Cu4CdHgCl8 (Amm2)

Cu4CdHgCl8 was derived from Ag2HgBr4 (I-42m; itself a constructed crystal) by replacing 50% of the Hg by Cd in an ordered pattern, then replacing Ag by Cu, then replacing Br by Cl.

Structure relaxed by HSE06 in the program VASP. Relaxed separately: r2SCAN (VASP) and the machine-learned potential PET-OMat-S.

Computing times, on virtual CPUs of a shared Intel Xeon server
Method | k-points | One run
HSE06 (VASP) | 3×3×2 | 9.4 min on 16 CPUs
r2SCAN (VASP) | 4×4×3 | 5.6 min on 4 CPUs
SCAN+rVV10 (VASP) | 4×4×3 | 14 min on 2 CPUs
r2SCAN+D3(BJ) (VASP) | 4×4×3 | 15 min on 2 CPUs
ωB97X (VASP) | 2×2×2 | 2.6 min on 12 CPUs
PET-OMat-S | n/a | under 1 s on 1 CPU
One run is the wall time to compute the 14-atom cell from scratch, at fixed geometry with those k-points, plus any analysis of its bands, orbitals and charges, which differs between methods. Semilocal runs correct the energies, forces and stresses of HSE06 (VASP) for a coarse k-mesh, and a single run's time leaves them out.

Spin-orbit coupling is left out of the properties listed below, though the crystal holds Hg. The HSE06 k-mesh is coarse, which can put its gap about 0.05 eV off.

data_Cu4CdHgCl8
_symmetry_space_group_name_H-M 'Amm2'
_symmetry_Int_Tables_number 38
_cell_length_a 7.752
_cell_length_b 7.753
_cell_length_c 11.566
_cell_angle_alpha 90
_cell_angle_beta 90
_cell_angle_gamma 90
loop_
_atom_site_label
_atom_site_fract_x
_atom_site_fract_y
_atom_site_fract_z
Cl1 0 0.2547 0.1325
Cl2 0.5 0.2439 0.136
Cl3 0.2535 0 0.8663
Cl4 0.2426 0 0.3653
Cu1 0.2486 0.2495 0.25
Cd1 0 0 0.9998
Hg1 0.5 0 0.5002

Band gap (eV): HSE06 gives 1.96, r2SCAN gives 0.38
Formation energy (eV/atom): HSE06 gives −0.755, r2SCAN gives −0.740, PET-OMat-S gives −0.734
Volume per atom (Å³): HSE06 gives 24.83, r2SCAN gives 23.56, PET-OMat-S gives 24.85
Bulk modulus (GPa): PET-OMat-S gives 16

In HSE06 the gap is direct; the valence edge is mainly Cu d and Cl p; the conduction edge is mainly Hg s and Cl p. ωB97X typically makes a semiconductor's gap 4.2 eV too wide. The hybrid ωB97X in the program VASP disagrees on the band gap, giving 6.82 eV. Local-orbital LDA in the program SIESTA disagrees on the volume per atom, giving 20.73 Å³.

At 0 K, PET-OMat-S finds no imaginary vibration in a supercell of 56 atoms.